Relaxed structures: amorphous SiO2/HfO2 with an oxide layer of 75% Ca and 25% Ta

Each slab has the added oxide between SiO2 below and HfO2 above. Learned potentials melted, quenched and relaxed it. DFT then relaxed only its middle, for up to 12 steps.

A slab (Ca6Hf24O107Si24Ta2), relaxed in r2SCAN:
163
Lattice="10.5 0 0 0 10.5 0 0 0 29" pbc="T T F"
O 1.267 0.123 5.27
O 2.345 2.781 5.442
O 0.49 7.967 5.375
O 6.557 0.323 5.465
O 9.202 10.196 5.511
O 3.813 0.568 5.582
O 9.549 5.747 5.763
Si 0.176 9.542 5.842
Si 2.338 1.19 5.9
O 1.743 5.409 5.927
O 5.148 8.707 5.871
O 7.135 4.186 6.088
Si 5.132 10.328 6.127
O 4.388 4.452 6.155
Si 0.481 6.482 6.16
O 7.004 6.656 6.184
Si 2.765 4.144 6.297
Si 7.849 10.387 6.395
Si 8.097 5.47 6.464
Si 6.256 7.944 6.802
Si 5.749 4.013 6.979
O 7.51 8.94 7.066
O 1.971 1.234 7.483
O 5.652 2.505 7.533
O 0.181 9.492 7.456
O 7.8 0.941 7.657
O 0.517 6.892 7.734
O 5.297 0.058 7.753
O 2.685 3.723 7.868
O 8.501 5.274 8.039
O 5.387 7.601 8.133
Si 6.307 1.23 8.304
O 5.978 4.854 8.369
Si 0.326 8.301 8.525
Si 2.272 2.344 8.613
Si 7.37 5.102 9.159
O 9.492 8.218 9.453
O 1.013 2.506 9.574
O 1.57 8.477 9.588
O 3.409 1.763 9.656
Si 5.606 7.247 9.7
O 6.368 1.593 9.858
O 7.012 6.436 9.982
O 7.74 3.848 10.135
O 4.343 6.344 10.165
O 9.085 0.05 10.705
Si 6.494 2.958 10.736
O 5.168 3.886 10.706
O 5.739 8.455 10.781
Si 9.303 9.017 10.87
Ca 10.024 1.944 11.048
O 1.72 0.063 11.13
Si 2.795 1.277 11.077
Si 1.639 8.922 11.169
Si 4.441 5.202 11.284
O 4.111 0.714 11.84
O 2.974 4.801 11.833
O 8.191 8.272 11.821
O 0.13 8.579 11.791
O 2.137 2.353 12.148
Si 6.658 8.702 12.096
O 6.777 2.512 12.228
O 2.626 8.245 12.217
O 5.186 5.774 12.601
O 6.44 10.203 12.551
Si 2.905 3.56 12.96
Ta 5.447 1.264 13.054
Ca 1.53 6.398 13.204
O 9.569 2.065 13.334
O 4.372 3.011 13.386
O 6.407 7.835 13.492
O 9.719 6.073 13.708
Si 5.931 6.328 13.895
O 8.82 10.03 14.019
O 1.952 4.23 14.05
O 7.134 5.211 14.174
Si 8.71 1.137 14.316
Ca 2.763 9.716 14.278
Hf 9.542 8.204 14.359
O 7.103 1.468 14.517
O 4.662 0.562 14.555
O 0.914 8.251 14.58
Si 8.656 5.483 14.781
Ca 0.522 2.762 14.918
O 5.077 6.469 15.251
O 1.476 0.714 15.356
Ca 6.22 3.324 15.49
O 8.418 6.847 15.637
Ca 6.314 10.139 15.721
O 9.359 1.33 15.83
O 9.037 4.239 15.752
O 4.029 9.104 16.232
O 9.355 8.876 16.346
O 4.244 3.655 16.351
Hf 0.17 10.415 16.549
Hf 4.769 7.477 16.996
O 6.573 8.379 17.383
O 5.425 0.716 17.452
O 7.216 2.639 17.477
O 1.964 5.037 17.551
O 1.735 9.386 17.568
O 7.222 5.529 17.676
Hf 8.472 7.429 17.676
Hf 8.612 3.984 17.843
Ta 3.477 3.921 17.922
O 2.704 2.021 17.992
Hf 3.595 10.442 18.015
O 4.457 5.814 18.236
O 9.705 5.875 18.206
O 10.473 0.667 18.402
O 4.307 8.575 18.726
O 10.296 3.465 18.845
O 9.542 8.497 18.946
Hf 6.181 1.821 19.087
O 4.953 3.527 19.198
Hf 0.894 5.387 19.183
Hf 1.13 1.976 19.312
Hf 6.115 5.329 19.33
Hf 0.864 9.001 19.324
Hf 6.1 9.206 19.393
O 4.784 0.344 19.708
O 7.386 0.26 19.73
O 7.503 3.824 19.749
O 1.717 7.202 19.694
O 7.06 7.262 19.709
O 2.122 0.166 19.82
O 2.184 3.822 19.816
O 0.928 1.998 21.43
O 6.174 2.004 21.435
O 0.92 5.502 21.433
O 6.172 5.498 21.42
O 0.921 8.993 21.435
O 6.175 8.994 21.428
O 3.452 1.997 21.629
O 8.701 2.001 21.623
O 3.446 5.498 21.622
O 8.699 5.501 21.632
O 3.449 8.996 21.623
O 8.7 9.002 21.636
Hf 2.337 0.247 21.915
Hf 7.588 0.251 21.919
Hf 2.336 3.747 21.913
Hf 7.585 3.751 21.913
Hf 2.331 7.248 21.917
Hf 7.587 7.25 21.914
Hf 4.92 1.998 23.018
Hf 10.172 2 23.012
Hf 4.922 5.497 23.005
Hf 10.17 5.499 23.021
Hf 4.92 8.995 23.011
Hf 10.172 8.999 23.022
O 0.965 0.249 23.385
O 3.774 0.246 23.442
O 6.214 0.247 23.386
O 9.025 0.256 23.447
O 3.774 3.749 23.439
O 9.023 3.748 23.442
O 0.965 3.751 23.385
O 6.215 3.754 23.386
O 0.964 7.25 23.395
O 3.773 7.247 23.438
O 6.213 7.244 23.381
O 9.022 7.251 23.447

A slab (Ca6Hf24O107Si24Ta2), relaxed in r2SCAN:
163
Lattice="10.5 0 0 0 10.5 0 0 0 29" pbc="T T F"
O 7.506 3.908 5.1
O 5.923 6.235 5.29
O 10.264 2.8 5.377
Si 8.931 3.667 5.886
O 4.933 3.802 5.933
Si 6.281 4.722 5.861
O 3.517 6.931 5.919
O 5.306 8.948 5.932
O 1.143 0.468 6.008
O 2.437 2.69 6.014
O 4.754 1.205 6.225
O 9.44 5.187 6.196
Si 5.055 7.336 6.155
Si 0.943 2.064 6.293
O 1.452 8.335 6.414
Si 3.985 2.627 6.562
O 1.377 5.684 6.739
Si 2.263 7.018 6.922
Si 4.836 10.209 6.89
Si 1.723 9.815 6.992
O 8.547 2.899 7.269
O 3.308 9.922 7.318
O 6.855 5.044 7.35
Si 10.419 5.594 7.417
O 5.298 7.05 7.743
O 0.447 2.175 7.862
O 3.798 2.827 8.167
O 10.167 6.987 8.194
O 5.816 10.239 8.196
Si 6.586 6.3 8.335
Si 9.658 3 8.447
O 7.691 7.498 8.4
O 1.031 9.946 8.414
O 2.628 7.058 8.502
O 10.247 4.505 8.6
Si 9.027 7.334 9.308
Si 3.867 2.237 9.7
Si 6.139 10.434 9.748
O 9.163 2.423 9.826
O 6.002 6.152 9.823
O 9.544 8.751 9.823
Si 0.441 9.542 9.828
O 5.111 1.182 10.101
Si 2.499 7.252 10.142
O 7.632 0.407 10.202
O 2.396 1.748 10.206
O 5.899 9.006 10.444
O 8.698 6.362 10.535
O 1.661 8.683 10.509
O 10.426 0.29 10.755
Si 9 1.125 10.752
Si 5.569 7.434 10.783
O 3.954 7.465 10.847
O 1.798 6.058 10.93
O 4.02 3.255 10.993
O 7.172 4.382 11.54
Si 2.573 2.573 11.706
Si 7.668 5.849 11.768
O 6.514 7.04 12.025
O 1.608 3.755 12.144
O 8.778 1.636 12.239
Ca 6.015 2.762 12.226
O 2.755 1.409 12.777
Ca 1.907 9.72 12.761
Ta 1.672 5.675 12.917
O 8.577 5.977 13.108
O 1.462 7.465 13.186
Si 8.794 1.87 13.85
O 4.708 3.303 13.826
O 3.128 5.357 14.033
O 8.664 3.464 14.105
O 7.394 1.113 14.233
O 0.26 5.16 14.172
Si 9.113 5.02 14.283
O 10.069 1.238 14.603
Si 4.528 4.652 14.688
O 5.662 5.74 14.749
O 2.791 9.911 14.665
Ca 3.376 1.847 15.027
O 8.745 5.623 15.727
O 5.238 1.017 16.045
Ta 6.987 0.578 16.073
Ca 6.835 6.892 16.064
Si 2.623 9.369 16.131
O 4.194 4.028 16.191
O 7.697 9.307 16.306
Ca 0.362 6.303 16.357
Hf 10.492 1.45 16.576
O 1.312 2.899 16.575
O 8.256 1.808 16.698
O 1.68 8.136 16.684
O 4.11 8.999 16.718
O 1.579 0.087 16.805
O 6.253 5.329 18.021
Hf 4.59 4.066 18.136
O 9.79 7.821 18.061
O 6.533 0.013 18.239
Ca 8.102 3.777 18.188
O 10.26 5.137 18.204
O 2.758 5.215 18.216
O 6.443 7.922 18.216
O 9.831 10.453 18.161
O 10.065 2.53 18.279
Hf 0.934 9.115 18.401
Hf 8.153 9.049 18.486
Hf 4.826 9.234 18.523
Hf 1.273 3.674 18.572
O 3.201 2.584 18.722
O 5.941 2.708 18.691
O 2.877 9.798 18.8
Hf 6.428 6.412 19.717
Hf 9.873 6.373 19.732
O 1.248 7.542 19.675
O 4.476 7.621 19.721
Hf 2.745 1.001 19.871
Hf 6.576 1.281 19.857
Hf 9.851 1.26 19.869
Hf 2.874 6.343 19.86
O 8.168 7.615 19.958
O 1.143 2.293 20.124
O 8.21 2.359 20.078
O 4.727 0.172 20.218
O 4.64 5.051 20.191
O 8.133 5.154 20.177
O 8.176 10.284 20.227
O 1.177 5.034 20.321
O 0.966 10.287 20.25
O 2.89 0.983 21.935
O 6.391 0.987 21.935
O 9.891 0.982 21.936
O 2.889 6.231 21.919
O 6.387 6.235 21.918
O 9.893 6.231 21.922
O 2.89 3.701 22.119
O 6.392 3.706 22.122
O 9.894 3.701 22.117
O 2.889 8.956 22.126
O 6.392 8.96 22.129
O 9.89 8.956 22.126
Hf 1.143 4.818 22.401
Hf 4.64 4.817 22.4
Hf 8.144 4.818 22.398
Hf 1.14 10.07 22.418
Hf 4.64 10.07 22.417
Hf 8.142 10.072 22.419
Hf 2.891 2.233 23.517
Hf 6.392 2.236 23.517
Hf 9.893 2.236 23.516
Hf 2.889 7.477 23.508
Hf 6.39 7.478 23.508
Hf 9.89 7.479 23.509
O 1.144 0.936 23.893
O 4.642 0.936 23.892
O 8.142 0.938 23.894
O 1.141 3.38 23.935
O 4.64 3.379 23.933
O 8.144 3.38 23.931
O 1.144 6.182 23.877
O 4.639 6.181 23.876
O 8.139 6.183 23.872
O 1.138 8.623 23.939
O 4.639 8.622 23.937
O 8.141 8.624 23.941

A slab (Ca6Hf24O107Si24Ta2), relaxed in r2SCAN:
163
Lattice="10.5 0 0 0 10.5 0 0 0 29" pbc="T T F"
O 0.204 5.249 5.285
O 2.096 7.242 5.418
O 9.776 2.42 5.54
O 10 7.893 5.641
O 7.37 8.236 5.623
O 7.091 1.838 5.685
O 8.949 10.359 5.749
O 4.869 7.239 5.754
Si 0.604 6.722 5.905
Si 10.411 3.842 6.122
Si 8.625 1.405 6.171
Si 8.78 8.806 6.222
O 4.255 3.054 6.29
Si 3.409 7.758 6.263
O 3.461 9.398 6.287
Si 6.324 7.329 6.476
Si 5.748 2.313 6.573
O 1.421 3.504 6.705
O 7.015 5.874 6.665
O 9.135 4.276 7.035
O 5.224 0.851 7.094
Si 2.862 2.906 7.212
Si 3.783 0.12 7.319
O 2.651 1.291 7.281
O 6.499 3.457 7.445
Si 7.624 4.631 7.489
O 0.657 6.54 7.523
O 3.221 7.095 7.741
O 8.755 1.414 7.815
O 6.136 8.044 7.939
O 8.639 8.682 7.87
Si 1.826 6.92 8.564
O 3.176 3.6 8.67
Si 7.291 8.768 8.829
O 3.758 9.966 8.78
O 7.843 4.937 9.053
O 7.026 10.352 9.077
Si 8.184 0.992 9.281
O 1.639 8.339 9.283
O 1.804 5.672 9.533
O 1.349 0.285 9.703
Si 2.514 9.659 9.732
O 7.582 2.315 9.962
Si 2.692 4.411 10.016
O 9.303 0.254 10.266
O 9.748 3.668 10.308
Si 8.104 3.862 10.283
O 7.394 8.074 10.306
Si 0.281 0.063 10.9
O 3.933 5.007 10.863
O 1.7 3.667 11.066
Ca 9.456 7.309 11.173
O 3.032 9.563 11.26
Si 0.2 4.151 11.535
O 7.53 4.475 11.586
O 0.532 9.046 11.615
O 2.581 7.106 11.703
O 5.27 7.104 11.733
Si 6.65 7.977 11.873
O 0.695 1.102 12.049
O 10.454 5.647 11.999
Si 3.934 6.223 11.958
Si 2.129 8.582 12.225
O 6.38 9.372 12.575
O 7.785 7.197 12.726
O 10.176 3.33 12.895
Si 10.394 1.778 13.264
Ca 8.346 5.048 13.481
O 3.835 5.7 13.478
O 9.047 0.924 13.556
Ca 6.703 0.766 13.719
O 2.261 8.695 13.775
O 7.007 3.166 14.038
O 0.703 1.688 14.682
O 1.884 4.186 14.713
Si 3.252 5.003 14.847
Ca 6.308 8.208 14.994
O 4.897 10.076 15.02
O 0.33 9.537 15.193
Ca 2.361 10.491 15.23
O 4.498 4.019 15.268
O 9.912 5.29 15.388
Ta 9.504 0.245 15.467
Ca 0.805 7.299 15.496
O 7.878 9.842 15.479
Ta 6.257 3.598 15.625
O 7.115 5.363 15.619
Hf 0.301 3.599 15.905
O 6.238 1.61 15.954
O 9.165 2.231 16.023
O 3.039 6.125 16
Si 4.981 0.588 16.278
O 3.686 1.576 16.274
O 9.196 7.668 16.321
Hf 8.574 5.888 16.935
O 6.612 7.72 17.22
O 9.742 0.164 17.367
O 1.55 3.647 17.535
O 6.86 3.528 17.595
O 1.819 0.516 17.691
O 9.524 4.12 17.654
Hf 8.3 8.932 17.72
O 4.926 10.279 17.678
O 1.021 6.787 17.777
O 7.42 0.323 18.044
Hf 8.412 2.077 17.96
Hf 2.925 2.152 18.112
Hf 2.865 5.822 18.08
O 4.08 4.132 18.226
O 8.479 7.031 18.659
O 4.247 6.991 18.753
Hf 6.138 7.173 19.146
Hf 0.602 0.118 19.237
Hf 5.908 0.322 19.329
O 4.547 1.865 19.309
O 9.818 2.01 19.303
Hf 5.695 3.631 19.328
O 9.624 9.123 19.27
Hf 0.323 3.884 19.391
Hf 0.021 7.262 19.472
O 1.796 2.013 19.812
O 7.05 2.067 19.771
O 1.93 5.288 19.793
O 6.657 5.353 19.755
O 1.583 8.941 19.831
O 6.8 8.979 19.755
O 9.838 5.428 19.944
O 0.578 0.201 21.459
O 5.827 0.199 21.46
O 0.577 3.699 21.457
O 5.827 3.7 21.462
O 0.576 7.205 21.458
O 5.827 7.198 21.458
O 3.106 0.204 21.654
O 8.356 0.197 21.659
O 3.106 3.703 21.655
O 8.354 3.696 21.655
O 3.105 7.205 21.651
O 8.355 7.201 21.657
Hf 7.24 1.946 21.945
Hf 1.991 1.953 21.942
Hf 7.241 5.448 21.944
Hf 1.991 5.454 21.939
Hf 7.24 8.949 21.945
Hf 1.988 8.954 21.94
Hf 4.575 0.201 23.045
Hf 9.828 0.198 23.047
Hf 4.577 3.701 23.047
Hf 9.828 3.698 23.042
Hf 4.575 7.202 23.042
Hf 9.827 7.201 23.045
O 5.872 1.949 23.419
O 0.623 1.952 23.415
O 0.624 5.453 23.412
O 5.873 5.453 23.418
O 5.866 8.949 23.413
O 0.619 8.954 23.414
O 8.681 1.949 23.472
O 3.43 1.953 23.471
O 8.683 5.448 23.467
O 3.431 5.454 23.466
O 8.676 8.95 23.478
O 3.424 8.953 23.47

A slab (Ca6Hf24O107Si24Ta2), relaxed in r2SCAN:
163
Lattice="10.5 0 0 0 10.5 0 0 0 29" pbc="T T F"
O 7.592 0.254 5.32
O 5.003 0.852 5.311
O 8.409 8.034 5.325
O 10.147 10.115 5.546
O 2.281 0.068 5.597
O 7.334 5.437 5.697
O 4.732 4.597 5.76
Si 8.635 9.6 5.848
O 6.743 2.852 5.866
Si 6.46 1.243 5.981
O 2.041 4.934 6.034
Si 3.574 0.929 6.109
O 3.147 2.494 6.064
O 9.927 5.965 6.13
Si 8.407 6.592 6.156
Si 6.264 4.363 6.316
Si 3.355 4.049 6.449
Si 0.918 10.482 6.495
Si 0.693 5.272 6.902
O 0.814 1.424 7.217
O 8.428 9.501 7.457
O 3.861 0.274 7.584
O 6.341 0.931 7.573
O 0.218 3.897 7.566
O 7.872 6.981 7.648
O 0.94 9.397 7.699
O 5.873 8.886 7.764
O 6.105 4.55 7.947
O 3.555 4.084 8.074
O 1.153 6.205 8.129
Si 7.405 8.448 8.152
Si 5.293 10.36 8.225
Si 0.314 2.493 8.307
Si 1.122 7.89 8.624
O 9.287 2.164 8.7
Si 4.897 4.13 8.988
O 2.696 7.714 9.216
O 1.228 2.424 9.64
O 4.562 5.651 9.721
O 0.019 7.906 9.739
O 7.633 8.399 9.765
O 5.283 10.408 9.829
O 4.973 3.057 10.141
Si 3.142 6.438 10.14
O 8.367 0.365 10.229
Si 8.728 1.937 10.19
O 7.444 2.853 10.468
O 1.984 5.433 10.656
Si 8.152 9.473 10.928
Ca 5.978 7.314 11.053
Si 0.917 2.099 11.242
O 9.78 2.308 11.333
Si 6.085 2.846 11.33
Ca 9.739 6.621 11.431
O 3.707 7.181 11.496
Si 5.439 10.425 11.469
O 1.353 0.713 11.805
O 7.557 5.918 11.79
O 6.787 9.511 11.81
O 9.233 8.857 11.909
O 5.801 1.412 11.978
O 1.473 3.325 12.147
Si 1.809 4.876 12.235
O 4.386 9.658 12.287
O 6.052 3.924 12.499
Ca 2.306 9.494 12.729
O 3.289 5.008 12.913
O 0.753 5.86 12.933
Si 6.732 5.324 13.046
Si 3.861 6.512 13.024
O 5.476 6.442 13.179
Si 9.322 8.794 13.621
O 0.434 8.617 13.762
O 8.54 7.419 13.922
O 3.006 7.441 13.956
O 8.776 10.146 14.266
O 7.281 5.053 14.517
O 2.531 10.347 14.83
Ca 6.449 9.851 14.935
Ca 0.421 0.529 15.026
Hf 1.232 7.043 14.987
O 1.45 5.112 15.542
Hf 8.21 6.546 15.835
Ca 7.427 3.048 15.913
O 4.547 8.832 15.878
O 5.967 1.212 15.995
O 10.059 7.53 16.009
O 6.935 8.03 16.121
Si 3.067 9.477 16.056
O 0.353 2.428 16.212
O 9.196 4.736 16.262
O 2.088 8.197 16.367
Ta 0.391 4.271 16.84
O 0.299 10.215 17.156
O 3.249 10.406 17.438
O 6.421 5.883 17.456
Hf 5.453 7.835 17.454
O 8.645 2.529 17.679
Hf 5.12 1.24 17.759
O 3.699 2.917 17.812
O 6.186 3.093 17.78
O 3.926 6.413 17.843
O 8.745 6.82 17.831
Hf 10.008 8.431 17.935
O 8.47 9.893 17.914
Hf 10.207 1.367 18.147
O 1.041 5.695 18.113
O 5.774 9.785 18.076
Hf 4.931 4.62 18.278
O 0.735 3.208 18.527
O 1.17 8.296 19.101
Hf 2.421 6.572 19.222
Hf 7.612 2.902 19.348
O 6.471 7.947 19.329
Hf 2.488 9.889 19.307
O 6.498 1.11 19.398
Hf 2.453 2.696 19.376
Hf 7.639 6.213 19.355
Ta 7.327 9.772 19.358
O 1.24 0.974 19.466
O 3.382 4.662 19.747
O 3.763 1.089 19.762
O 8.99 1.221 19.839
O 8.829 4.602 19.791
O 6.224 4.673 19.763
O 3.646 8.241 19.758
O 8.918 8.318 19.829
O 2.497 2.912 21.435
O 7.746 2.915 21.446
O 2.494 6.416 21.439
O 2.493 9.907 21.435
O 7.74 9.911 21.448
O 7.741 6.418 21.452
O 5.026 2.911 21.636
O 10.273 2.913 21.64
O 5.024 6.411 21.633
O 10.27 6.413 21.64
O 5.021 9.909 21.642
O 10.269 9.908 21.644
Hf 3.912 1.16 21.919
Hf 9.161 1.161 21.93
Hf 3.91 4.66 21.918
Hf 9.158 4.662 21.933
Hf 3.907 8.159 21.921
Hf 9.154 8.161 21.935
Hf 1.25 2.909 23.024
Hf 6.495 2.91 23.03
Hf 1.245 6.41 23.026
Hf 6.49 6.41 23.033
Hf 1.249 9.907 23.025
Hf 6.494 9.909 23.033
O 2.543 1.157 23.389
O 7.79 1.162 23.401
O 2.544 4.656 23.392
O 5.347 4.663 23.45
O 7.79 4.658 23.407
O 2.543 8.162 23.399
O 7.79 8.165 23.413
O 0.103 1.161 23.453
O 5.348 1.161 23.452
O 0.102 4.663 23.454
O 0.101 8.158 23.457
O 5.347 8.157 23.452

A slab (Ca6Hf24O107Si24Ta2), relaxed in r2SCAN:
163
Lattice="10.5 0 0 0 10.5 0 0 0 29" pbc="T T F"
O 1.678 7.81 5.239
O 2.26 10.498 5.471
O 1.025 2.388 5.681
O 1.518 5.007 5.736
O 9.948 6.637 5.704
O 4.038 8.484 5.891
O 7.526 5.428 6.01
Si 1.042 6.544 6.02
Si 2.509 8.99 5.997
Si 2.102 1.363 6.346
O 3.497 2.172 6.336
O 5.747 3.474 6.411
O 9.637 4.157 6.429
O 5.216 6.1 6.371
O 5.687 0.768 6.496
Si 0.705 3.779 6.456
Si 9.001 5.64 6.558
Si 6.244 4.941 6.857
Si 4.938 7.596 6.899
Si 4.978 2.168 6.951
O 6.199 8.6 7.171
O 2.074 9.091 7.549
O 1.365 6.654 7.619
Si 6.011 10.142 7.638
O 1.629 1.094 7.895
O 8.922 6.267 8.05
O 0.963 3.523 8.058
O 7.383 0.137 8.306
O 4.189 7.248 8.267
O 9.574 1.588 8.355
O 6.573 4.87 8.464
Si 1.471 7.997 8.544
O 4.911 2.234 8.594
Si 0.591 2.062 8.698
O 4.709 10.22 8.663
O 10.448 8.305 8.972
Si 8.236 1.189 9.174
Si 9.337 7.175 9.323
O 7.404 2.525 9.481
Si 4.559 0.994 9.635
Si 6.773 3.977 9.816
Si 3.874 7.377 9.835
O 2.333 7.859 9.891
O 8.086 7.959 10.035
O 3.108 0.998 10.266
O 0.907 2.22 10.313
O 8.715 0.423 10.496
O 3.987 5.939 10.485
O 9.926 6.207 10.5
O 4.85 8.418 10.566
O 5.429 3.757 10.709
O 7.796 4.766 10.745
O 5.458 0.566 10.98
O 0.854 10.267 11.025
Si 1.782 1.075 11.143
Si 4.374 4.794 11.538
Si 9.827 0.044 11.619
Si 8.927 5.525 11.608
Si 5.333 9.52 11.62
Si 8.073 8.245 11.65
O 3.192 3.833 11.997
O 6.782 9.075 12.128
O 9.352 9.082 12.161
O 8.09 6.773 12.363
O 9.98 1.233 12.649
Ca 1.033 3.691 12.607
O 2.203 1.473 12.678
O 9.607 4.661 12.705
O 5.171 5.26 12.831
O 4.309 9.541 12.85
Ca 5.087 2.58 13.04
O 3.006 7.418 14.045
Ca 6.817 5.587 14.131
Si 3.583 8.909 14.173
Si 2.555 1.129 14.285
O 6.597 3.316 14.434
O 2.354 9.994 14.417
Ca 9.963 0.91 14.748
O 4.043 1.504 14.682
O 1.484 4.754 14.653
O 7.964 0.039 15.079
O 10.3 9.062 15.072
O 1.465 1.936 15.207
O 7.272 7.607 15.284
O 9.365 3.081 15.383
Hf 2.905 5.928 15.429
O 4.609 8.972 15.44
O 4.852 6.007 15.824
Ta 8.412 8.996 15.917
Hf 7.47 2.876 16.037
Hf 0.577 3.757 16.138
O 2.093 7.286 16.631
Hf 5.66 7.609 16.613
Ta 0.828 8.704 16.638
Ca 4.527 0.336 16.837
O 9.652 7.499 16.877
O 6.5 1.508 17.149
O 7.021 4.461 17.078
O 2.059 10.093 17.103
O 2.524 4.553 17.16
O 7.078 9.248 17.33
O 9.804 10.092 17.267
O 0.034 2.334 17.611
O 10.121 4.879 17.58
O 3.385 2.024 17.974
Hf 1.609 1.286 18.159
O 4.701 8.493 18.226
O 6.55 6.845 18.342
Hf 9.887 6.636 18.71
O 0.714 8.26 18.691
Hf 6.573 4.916 18.944
Hf 3.264 3.856 18.951
Hf 6.568 1.69 19.102
O 5.302 3.243 19.104
O 8.176 2.919 19.182
Hf 10.063 3.668 19.229
Ca 2.909 7.5 19.209
Hf 6.522 8.832 19.228
Hf 9.775 9.716 19.229
O 8.57 8.112 19.409
O 5.307 0.158 19.529
O 1.495 2.966 19.509
O 4.516 5.547 19.583
O 1.008 0.234 19.698
O 8.043 0.182 19.657
O 8.5 5.404 19.666
O 1.016 5.671 19.654
O 3.01 4.163 21.309
O 6.513 4.163 21.31
O 10.013 4.165 21.312
O 3.012 9.413 21.297
O 6.51 9.416 21.298
O 10.013 9.419 21.296
O 3.011 1.44 21.492
O 6.512 1.44 21.496
O 10.012 1.444 21.494
O 3.012 6.687 21.503
O 6.513 6.688 21.502
O 10.013 6.69 21.492
Hf 1.261 0.325 21.78
Hf 4.761 0.324 21.778
Hf 8.262 0.327 21.779
Hf 1.261 5.573 21.793
Hf 4.762 5.573 21.794
Hf 8.263 5.572 21.794
Hf 3.012 2.906 22.888
Hf 6.512 2.905 22.89
Hf 10.012 2.906 22.892
Hf 3.012 8.162 22.885
Hf 6.513 8.162 22.884
Hf 10.013 8.161 22.879
O 8.258 9.452 23.248
O 1.262 1.756 23.311
O 4.76 1.757 23.308
O 8.262 1.757 23.312
O 1.263 4.199 23.265
O 4.761 4.199 23.263
O 8.261 4.199 23.266
O 1.257 7.012 23.314
O 4.763 7.012 23.317
O 8.266 7.013 23.314
O 1.261 9.451 23.25
O 4.76 9.453 23.252

A slab (Ca6Hf24O107Si24Ta2), relaxed in r2SCAN:
163
Lattice="10.5 0 0 0 10.5 0 0 0 29" pbc="T T F"
O 0.426 2.668 5.225
O 3.056 2.138 5.347
O 5.72 2.302 5.29
O 8.345 2.953 5.377
O 6.562 4.777 5.855
Si 6.883 3.196 5.985
Si 4.426 1.811 6.138
Si 9.728 3.36 6.085
Si 1.737 2.535 6.181
O 10.031 4.957 6.21
O 4.343 6.039 6.18
O 3.531 8.483 6.258
O 1.696 6.511 6.359
O 4.562 0.267 6.514
Si 3.181 6.99 6.76
O 1.871 3.975 6.949
Si 5.746 5.693 6.904
Si 0.891 5.282 7.05
O 1.403 1.349 7.257
O 6.633 6.939 7.392
Si 4.098 9.515 7.381
O 4.299 2.592 7.561
O 6.863 2.815 7.58
O 9.836 2.84 7.64
O 9.449 0.381 8.114
Si 0.095 1.511 8.212
O 5.412 4.876 8.266
O 5.341 8.984 8.27
Si 5.512 3.273 8.38
O 3.284 7.019 8.394
O 7.892 8.933 8.442
O 2.936 9.624 8.532
O 0.522 5.616 8.589
Si 6.588 8.017 8.596
Si 8.506 10.212 9.247
Si 2.848 8.262 9.401
O 5.393 2.411 9.731
O 0.498 1.696 9.754
O 1.337 7.884 9.791
O 7.463 0.793 9.954
Si 0.935 6.319 9.951
O 6.597 7.257 10.035
O 9.35 9.627 10.49
O 2.156 5.507 10.675
O 3.722 8.402 10.733
Si 6.495 1.826 10.757
O 10.073 6.395 10.787
Si 0.879 1.939 11.313
O 7.045 3.3 11.271
Si 6.763 7.128 11.635
O 0.106 3.362 11.731
O 4.41 4.292 11.682
O 2.371 1.928 11.769
Si 3.079 5.192 11.978
Si 9.735 9.859 12.038
O 5.841 1.202 12.121
O 0.23 0.632 12.181
Si 5.97 4.166 12.157
Si 9.784 7.011 12.244
O 8.221 7.412 12.24
O 6.534 5.654 12.272
Si 4.077 8.115 12.291
O 5.717 8.112 12.345
O 0.003 8.462 12.533
O 3.601 6.583 12.623
O 8.434 10.144 12.947
Si 0.466 4.275 13.022
O 2.094 4.527 13.09
O 10.227 5.754 13.186
O 3.507 9.097 13.383
Ca 2.486 0.621 13.581
O 6.027 3.426 13.619
Si 5.707 1.761 13.674
O 0.023 3.404 14.306
O 4.282 1.681 14.366
O 6.88 1.21 14.64
Ta 7.843 9.851 14.766
O 8.852 8.256 14.873
Ca 7.277 6.741 15.235
O 6.276 8.902 15.192
Ca 4.03 8.716 15.632
Ca 3.753 3.634 15.675
O 2.137 10.052 15.719
Ca 7.425 3.382 15.908
Ca 0.234 8.843 15.895
O 9.054 0.152 15.965
O 1.82 5.028 16.044
O 5.743 5.171 15.978
O 1.825 2.324 16.144
O 9.218 4.905 16.105
Ta 0.43 3.737 16.154
Hf 2.289 0.69 17.363
O 10.043 2.42 17.38
O 3.781 7.121 17.503
O 4.101 1.886 17.556
O 7.407 6.998 17.551
O 0.401 7.237 17.585
O 7.228 1.857 17.677
O 3.996 9.851 17.68
O 3.803 4.547 17.837
O 0.401 10.131 17.846
O 7.358 4.51 17.939
Hf 5.584 5.729 17.946
O 7.291 9.838 17.869
Hf 9.003 0.598 18.014
O 0.401 4.652 18.033
Hf 9.075 5.785 18.074
Hf 2.14 5.865 18.06
Hf 5.621 0.6 18.224
O 1.95 2.039 19.042
Hf 3.775 3.135 19.293
Hf 7.365 8.353 19.25
Hf 3.821 8.451 19.253
Hf 0.421 8.554 19.272
Hf 0.248 3.1 19.363
Hf 7.312 3.125 19.379
O 5.59 7.285 19.353
O 2.115 7.266 19.512
O 9.128 7.285 19.459
O 9.051 1.938 19.62
O 5.557 1.977 19.669
O 5.553 4.508 19.712
O 2.168 9.76 19.712
O 9.11 9.775 19.688
O 2.147 4.519 19.775
O 9.073 4.524 19.762
O 5.55 9.777 19.775
O 0.34 3.369 21.418
O 3.842 3.369 21.415
O 7.35 3.367 21.419
O 0.339 8.62 21.408
O 3.841 8.621 21.408
O 7.345 8.616 21.41
O 0.339 0.647 21.602
O 3.844 0.647 21.604
O 7.343 0.644 21.599
O 0.338 5.894 21.61
O 3.839 5.893 21.611
O 7.342 5.893 21.611
Hf 2.087 4.78 21.901
Hf 5.59 4.781 21.902
Hf 9.09 4.776 21.905
Hf 2.09 10.033 21.888
Hf 5.592 10.03 21.892
Hf 9.091 10.027 21.888
Hf 0.34 2.112 22.998
Hf 3.843 2.116 22.997
Hf 7.343 2.109 22.997
Hf 0.339 7.368 22.994
Hf 3.838 7.369 22.995
Hf 7.341 7.366 22.997
O 2.09 0.966 23.417
O 5.595 0.965 23.42
O 9.089 0.96 23.418
O 2.092 3.407 23.372
O 5.59 3.407 23.372
O 9.091 3.404 23.38
O 2.087 6.219 23.425
O 5.59 6.221 23.424
O 9.088 6.217 23.427
O 2.087 8.66 23.36
O 5.586 8.662 23.366
O 9.09 8.659 23.366
